Relaxed point defects in Ga2Te3 (Imm2)

Each is one defect in a periodic cell, named by the atoms that it adds and removes. Nearby atoms may have rearranged, and its site needn't be the most stable one. Unless it was free, the lattice is the bulk crystal's, which may come from another functional.

One Te vacancy (Ga20Te29, charge -2), relaxed in r2SCAN+rVV10:
49
Lattice="10.3866 -6.2663 3.0074 10.3866 6.2663 -3.0074 6.2319 6.2663 9.0222" pbc="T T T"
Ga 4.09 2.04 -0.074
Ga 16.67 2.034 -0.059
Ga 8.355 1.976 -0.041
Ga 12.388 1.969 -0.039
Te 8.341 4.273 1.325
Te 12.447 4.273 1.318
Te 16.627 4.3 1.342
Te 12.424 8.231 1.267
Te 3.881 0.005 1.514
Te 16.923 0.001 1.525
Te 8.229 -0.015 1.57
Te 12.573 -0.017 1.568
Ga 6.236 4.242 2.999
Ga 10.4 4.241 3.043
Ga 14.54 4.246 2.999
Ga 18.771 4.318 2.994
Ga 14.51 8.323 2.974
Ga 10.396 -4.768 3.597
Te 14.54 -1.968 4.347
Te 10.391 -1.913 4.311
Te 6.218 1.935 4.303
Te 10.377 1.911 4.307
Te 14.526 1.948 4.329
Te 18.716 1.985 4.311
Te 14.601 10.535 4.343
Te 14.542 6.288 4.549
Te 10.388 6.282 4.597
Te 18.71 6.31 4.604
Ga 12.389 -1.948 6.01
Ga 12.424 2.016 6.034
Ga 16.62 2.026 6.01
Ga 20.789 2.024 6.009
Ga 8.296 2.057 6.019
Ga 16.621 11.033 6.442
Te 16.621 4.315 7.345
Te 12.459 8.224 7.336
Te 16.603 8.221 7.295
Te 8.269 4.289 7.356
Te 12.476 4.311 7.367
Te 20.767 4.31 7.353
Te 20.765 8.215 7.351
Te 12.587 0.028 7.638
Te 16.681 0.003 7.585
Ga 10.335 4.223 8.968
Ga 22.91 4.235 8.955
Ga 14.56 4.175 9.063
Ga 18.69 4.186 9.053
Te 14.632 1.958 10.427
Te 18.603 1.962 10.405

One Ga vacancy (Ga19Te30, charge -3), relaxed in r2SCAN+rVV10:
49
Lattice="10.3866 -6.2663 3.0074 10.3866 6.2663 -3.0074 6.2319 6.2663 9.0222" pbc="T T T"
Te 10.414 6.285 -1.446
Ga 4.057 2.042 -0.052
Ga 16.694 2.051 -0.067
Ga 8.311 2.022 -0.009
Ga 12.447 2.012 -0.006
Te 8.32 4.325 1.328
Te 12.471 4.328 1.315
Te 12.452 8.237 1.306
Te 16.623 4.295 1.37
Te 4.237 0.036 1.561
Te 8.342 0.013 1.571
Te 12.475 -0.003 1.572
Te 16.578 0.049 1.558
Ga 6.24 4.233 3.02
Ga 14.535 4.21 3.009
Ga 10.402 4.257 3.022
Ga 18.814 4.296 2.961
Ga 14.488 8.311 3.023
Te 10.378 -2.232 4.308
Te 10.381 1.92 4.309
Te 18.671 1.976 4.336
Te 14.529 -1.979 4.392
Te 6.223 1.939 4.361
Te 14.533 1.929 4.37
Te 14.598 10.566 4.396
Te 10.377 6.279 4.603
Te 14.533 6.259 4.576
Te 18.719 6.286 4.597
Ga 12.317 -1.937 5.988
Ga 8.319 2.044 6.04
Ga 12.435 2.024 6.05
Ga 20.765 2.017 6.001
Ga 16.628 2.008 6.058
Ga 16.633 10.521 6.212
Te 12.455 4.331 7.347
Te 20.796 4.305 7.347
Te 16.612 8.104 7.326
Te 20.768 8.245 7.341
Te 12.453 8.25 7.348
Te 8.275 4.317 7.379
Te 16.624 4.265 7.416
Te 12.556 0.03 7.644
Te 16.66 -0.018 7.629
Ga 10.363 4.271 9.024
Ga 22.883 4.275 9.029
Ga 18.748 4.144 9.095
Ga 14.503 4.157 9.102
Te 14.673 2.02 10.518
Te 18.573 1.992 10.491

One Ga vacancy (Ga19Te30, charge -2, atomic moments summing to 0.6 μB), relaxed in r2SCAN+rVV10:
49
Lattice="10.3866 -6.2663 3.0074 10.3866 6.2663 -3.0074 6.2319 6.2663 9.0222" pbc="T T T"
Te 10.407 6.34 -1.559
Ga 4.054 2.063 -0.057
Ga 16.699 2.061 -0.067
Ga 8.302 2.024 0.001
Ga 12.457 2.014 -0.002
Te 8.325 4.317 1.347
Te 12.463 4.311 1.342
Te 12.458 8.255 1.324
Te 16.626 4.303 1.373
Te 4.067 0.024 1.557
Te 8.292 0.008 1.579
Te 12.521 -0.007 1.572
Te 16.731 0.033 1.559
Ga 6.231 4.246 3.03
Ga 10.398 4.237 3.047
Ga 14.548 4.225 3.019
Ga 18.821 4.298 2.965
Ga 14.505 8.298 3.02
Te 10.388 -2.222 4.311
Te 6.222 1.94 4.346
Te 10.376 1.896 4.325
Te 14.53 -1.967 4.397
Te 14.527 1.941 4.367
Te 18.674 1.988 4.355
Te 14.578 10.568 4.374
Te 10.369 6.271 4.621
Te 14.536 6.264 4.593
Te 18.713 6.283 4.607
Ga 12.319 -1.922 6.001
Ga 8.308 2.029 6.035
Ga 20.77 2.012 6.014
Ga 12.433 2.026 6.056
Ga 16.617 2.024 6.06
Ga 16.629 10.493 6.142
Te 20.791 4.314 7.344
Te 16.608 8.121 7.338
Te 20.777 8.218 7.345
Te 8.291 4.314 7.367
Te 12.461 4.337 7.353
Te 16.623 4.288 7.411
Te 12.447 8.227 7.353
Te 16.657 -0.004 7.638
Te 12.571 0.039 7.663
Ga 10.378 4.238 9.02
Ga 22.868 4.245 9.022
Ga 18.743 4.14 9.083
Ga 14.514 4.15 9.095
Te 14.676 2.019 10.513
Te 18.581 1.987 10.473

One interstitial Te atom (Ga20Te31, charge -2), loosely relaxed in r2SCAN+rVV10:
51
Lattice="10.3866 -6.2663 3.0074 10.3866 6.2663 -3.0074 6.2319 6.2663 9.0222" pbc="T T T"
Te 10.119 6.271 -1.484
Ga 12.356 2.066 0.029
Ga 16.526 2.065 0.047
Ga 4.173 1.807 0.098
Ga 7.969 1.829 0.191
Te 5.994 0.023 1.233
Te 8.204 4.238 1.443
Te 9.411 -0.045 1.487
Te 12.352 4.274 1.512
Te 16.556 4.318 1.459
Te 12.365 8.2 1.499
Te 2.764 -0.025 1.574
Te 12.797 0.016 1.566
Te 16.708 -0.004 1.578
Ga 10.282 -4.153 2.95
Ga 6.139 4.253 3.121
Ga 18.637 4.25 3.14
Ga 14.485 8.264 3.129
Ga 10.247 4.218 3.153
Ga 14.476 4.233 3.153
Te 14.534 1.844 4.312
Te 14.517 10.641 4.268
Te 14.473 -2.078 4.432
Te 6.14 1.932 4.415
Te 10.296 1.88 4.395
Te 18.656 1.913 4.376
Te 10.353 -1.982 4.485
Te 10.373 6.262 4.727
Te 14.495 6.261 4.738
Te 18.614 6.298 4.683
Ga 12.45 1.952 5.985
Ga 16.58 10.424 5.955
Ga 12.444 -2.082 6.149
Ga 8.226 2.014 6.074
Ga 16.574 2.013 6.058
Ga 20.661 2.028 6.155
Te 12.42 4.279 7.081
Te 12.367 8.304 7.125
Te 8.285 4.296 7.343
Te 20.65 4.393 7.297
Te 16.478 4.272 7.351
Te 20.691 8.328 7.405
Te 16.459 8.278 7.455
Te 12.422 0.007 7.648
Te 16.622 0.031 7.674
Ga 22.783 4.302 8.917
Ga 18.557 4.266 8.993
Ga 10.468 4.429 9.087
Ga 14.248 4.451 9.115
Te 14.412 2.048 10.361
Te 18.628 2.024 10.369

One interstitial Te atom (Ga20Te31, charge -1, atomic moments summing to 0.6 μB), loosely relaxed in r2SCAN+rVV10:
51
Lattice="10.3866 -6.2663 3.0074 10.3866 6.2663 -3.0074 6.2319 6.2663 9.0222" pbc="T T T"
Te 10.07 6.271 -1.462
Ga 12.364 2.066 0.027
Ga 4.136 1.891 0.074
Ga 8.052 1.913 0.104
Ga 16.524 2.066 0.051
Te 5.925 0.021 1.329
Te 8.212 4.248 1.434
Te 9.084 -0.075 1.549
Te 2.842 0.043 1.549
Te 12.371 4.296 1.47
Te 16.584 4.319 1.456
Te 12.369 8.189 1.475
Te 12.648 0.021 1.577
Te 16.616 0.013 1.596
Ga 10.297 -4.188 2.972
Ga 6.15 4.236 3.127
Ga 10.28 4.237 3.127
Ga 14.488 4.239 3.121
Ga 18.654 4.236 3.138
Ga 14.477 8.272 3.115
Te 14.52 1.858 4.298
Te 14.504 10.615 4.31
Te 14.486 -2.045 4.427
Te 6.152 1.929 4.433
Te 10.314 1.913 4.393
Te 18.66 1.902 4.384
Te 10.355 -1.989 4.462
Te 10.37 6.271 4.704
Te 14.513 6.264 4.707
Te 18.67 6.289 4.677
Ga 12.466 1.961 6
Ga 16.562 1.979 6.04
Ga 16.574 10.462 5.984
Ga 12.441 -2.079 6.132
Ga 8.24 2.019 6.085
Ga 20.677 2.04 6.141
Te 12.43 4.268 7.203
Te 12.36 8.275 7.194
Te 16.53 4.287 7.291
Te 20.668 4.39 7.324
Te 8.282 4.303 7.361
Te 16.49 8.257 7.417
Te 20.699 8.33 7.39
Te 12.456 -0.001 7.643
Te 16.626 0.018 7.678
Ga 14.413 4.287 9.006
Ga 18.574 4.273 8.996
Ga 22.778 4.301 8.969
Ga 10.436 4.428 9.122
Te 18.62 2.015 10.344
Te 14.427 1.991 10.363

One interstitial Ga atom (Ga21Te30, charge +3), relaxed in r2SCAN+rVV10:
51
Lattice="10.3866 -6.2663 3.0074 10.3866 6.2663 -3.0074 6.2319 6.2663 9.0222" pbc="T T T"
Te 10.405 6.292 -1.451
Ga 16.598 2.031 -0.08
Ga 3.978 2.003 0.023
Ga 8.441 1.989 -0.001
Ga 12.481 2.003 -0.042
Te 12.437 8.157 1.249
Te 8.3 4.313 1.26
Te 12.454 4.339 1.277
Te 16.611 4.312 1.269
Te 16.62 0.028 1.521
Te 4.219 0.007 1.584
Te 8.266 0 1.574
Te 12.453 0.017 1.564
Ga 10.375 4.119 2.911
Ga 14.535 4.129 2.908
Ga 6.204 4.24 2.948
Ga 18.703 4.232 2.941
Ga 14.516 8.405 2.884
Ga 10.335 -4.247 2.961
Te 18.662 1.919 4.235
Te 10.384 -1.95 4.281
Te 14.51 -1.95 4.293
Te 6.216 1.939 4.256
Te 10.333 1.876 4.268
Te 14.545 1.878 4.258
Te 14.559 10.635 4.269
Te 10.132 6.269 4.496
Te 14.788 6.281 4.495
Te 18.634 6.252 4.537
Ga 12.459 6.272 5.683
Ga 12.443 1.931 5.885
Ga 20.735 2.125 5.884
Ga 12.433 -2.026 5.984
Ga 8.271 2.016 5.98
Ga 16.61 2.025 5.96
Ga 16.596 10.54 6.002
Te 8.27 4.32 7.291
Te 16.64 4.318 7.291
Te 20.742 4.352 7.28
Te 16.643 8.21 7.27
Te 20.752 8.193 7.259
Te 12.455 4.166 7.394
Te 12.447 8.363 7.392
Te 16.695 0.003 7.539
Te 12.464 0.001 7.563
Ga 22.844 4.345 8.893
Ga 14.664 4.255 9.039
Ga 18.697 4.267 9.009
Ga 10.233 4.266 9.051
Te 14.522 1.922 10.264
Te 18.644 1.937 10.276

One interstitial Ga atom (Ga21Te30, charge +1), relaxed in r2SCAN+rVV10:
51
Lattice="10.3866 -6.2663 3.0074 10.3866 6.2663 -3.0074 6.2319 6.2663 9.0222" pbc="T T T"
Te 10.145 6.349 -1.536
Ga 12.455 4.847 -1.283
Ga 4.146 2.135 -0.069
Ga 8.29 2.042 -0.002
Ga 16.625 2.043 -0.004
Ga 12.454 1.958 0.059
Te 8.313 4.334 1.334
Te 16.637 4.333 1.341
Te 12.423 8.177 1.258
Te 4.404 0.075 1.492
Te 12.481 4.198 1.53
Te 12.478 -0.071 1.621
Te 8.339 0.021 1.567
Te 16.606 0.017 1.563
Ga 10.368 -4.114 2.919
Ga 14.495 8.269 2.946
Ga 6.24 4.258 3.031
Ga 18.708 4.26 3.037
Ga 10.292 4.278 3.11
Ga 14.656 4.256 3.12
Te 14.47 10.591 4.223
Te 10.389 -1.897 4.347
Te 6.228 1.948 4.322
Te 14.579 1.913 4.321
Te 18.683 1.943 4.323
Te 10.355 1.953 4.332
Te 14.551 -1.908 4.356
Te 10.436 6.332 4.621
Te 14.59 6.332 4.616
Te 18.727 6.278 4.621
Ga 16.51 10.471 5.916
Ga 12.463 -2.012 6.031
Ga 8.29 2.011 6.037
Ga 12.478 2.02 5.973
Ga 16.622 2.007 6.042
Ga 20.76 2.038 5.996
Te 12.521 4.335 7.239
Te 8.303 4.337 7.339
Te 16.642 4.322 7.326
Te 20.757 4.335 7.317
Te 12.466 8.251 7.3
Te 16.605 8.222 7.351
Te 20.775 8.223 7.353
Te 12.485 0.034 7.587
Te 16.671 0.003 7.63
Ga 10.483 4.206 8.938
Ga 18.704 4.225 9.012
Ga 14.554 4.29 8.976
Ga 22.833 4.28 8.977
Te 18.688 1.908 10.307
Te 14.519 1.986 10.287

Ga in place of one Te atom (Ga21Te29, charge -1), relaxed in r2SCAN+rVV10:
50
Lattice="10.3866 -6.2663 3.0074 10.3866 6.2663 -3.0074 6.2319 6.2663 9.0222" pbc="T T T"
Ga 10.585 6.297 -0.884
Ga 4.061 2.046 -0.057
Ga 8.34 1.997 -0.03
Ga 12.408 1.991 -0.026
Ga 16.679 2.036 -0.045
Te 8.33 4.283 1.342
Te 16.626 4.302 1.334
Te 12.432 8.233 1.275
Te 12.469 4.273 1.351
Te 3.713 -0.004 1.516
Te 17.037 0.007 1.533
Te 8.199 0.005 1.575
Te 12.625 -0.003 1.567
Ga 6.23 4.228 3.017
Ga 14.561 4.227 3.021
Ga 10.398 4.256 3.045
Ga 18.753 4.286 2.981
Ga 14.517 8.31 2.978
Ga 10.392 -4.461 3.251
Te 14.544 -1.96 4.337
Te 10.382 -1.878 4.278
Te 6.207 1.915 4.298
Te 10.383 1.935 4.306
Te 14.538 1.938 4.346
Te 18.709 1.98 4.328
Te 14.598 10.53 4.361
Te 10.381 6.291 4.601
Te 14.522 6.279 4.556
Te 18.715 6.283 4.582
Ga 12.402 -1.962 5.982
Ga 8.286 2.028 5.999
Ga 12.429 2.032 6.027
Ga 16.62 2.015 6.034
Ga 20.788 2.029 6.014
Ga 16.601 10.749 6.29
Te 16.616 4.332 7.326
Te 20.8 4.333 7.336
Te 16.604 8.152 7.298
Te 8.252 4.26 7.369
Te 12.443 4.332 7.368
Te 12.435 8.213 7.359
Te 20.776 8.193 7.36
Te 12.539 0.023 7.61
Te 16.668 -0.014 7.606
Ga 10.326 4.199 8.991
Ga 14.552 4.233 9.033
Ga 18.699 4.241 9.01
Ga 22.899 4.229 8.99
Te 14.598 1.971 10.344
Te 18.63 1.977 10.316

Ga in place of one Te atom (Ga21Te29, charge -3), loosely relaxed in r2SCAN+rVV10:
50
Lattice="10.3866 -6.2663 3.0074 10.3866 6.2663 -3.0074 6.2319 6.2663 9.0222" pbc="T T T"
Te 10.442 6.364 -1.45
Ga 4.126 2.038 0.002
Ga 8.285 1.977 0.03
Ga 12.455 1.976 0.01
Ga 16.603 2.04 -0.012
Te 12.448 4.27 1.35
Te 12.424 8.308 1.283
Te 8.322 4.273 1.359
Te 16.625 4.258 1.387
Te 4.251 0.012 1.595
Te 8.399 -0.045 1.64
Te 12.482 -0.047 1.604
Te 16.623 0.005 1.572
Ga 19.148 4.356 2.768
Ga 6.204 4.2 3.012
Ga 14.561 4.181 2.999
Ga 14.446 8.239 2.988
Ga 10.391 4.233 3.07
Ga 10.366 -3.858 3.218
Ga 10.358 -1.455 3.886
Te 18.672 2.036 4.304
Te 14.53 -2.009 4.399
Te 6.229 1.929 4.386
Te 10.375 1.914 4.367
Te 14.507 1.915 4.38
Te 14.546 10.526 4.365
Te 14.484 6.214 4.576
Te 18.598 6.223 4.602
Te 10.342 6.292 4.599
Ga 11.978 -1.885 5.747
Ga 20.746 1.99 5.947
Ga 16.653 1.974 6.011
Ga 8.3 1.984 6.104
Ga 12.443 1.984 6.104
Ga 16.609 10.563 6.095
Te 20.761 4.285 7.34
Te 12.45 8.205 7.332
Te 20.753 8.169 7.312
Te 16.606 4.247 7.404
Te 8.314 4.308 7.381
Te 12.464 4.321 7.378
Te 16.596 8.196 7.358
Te 12.526 -0.045 7.605
Te 16.614 -0.04 7.608
Ga 22.835 4.243 9.031
Ga 10.384 4.236 9.07
Ga 14.524 4.159 9.096
Ga 18.724 4.16 9.061
Te 14.534 1.884 10.376
Te 18.673 1.896 10.377
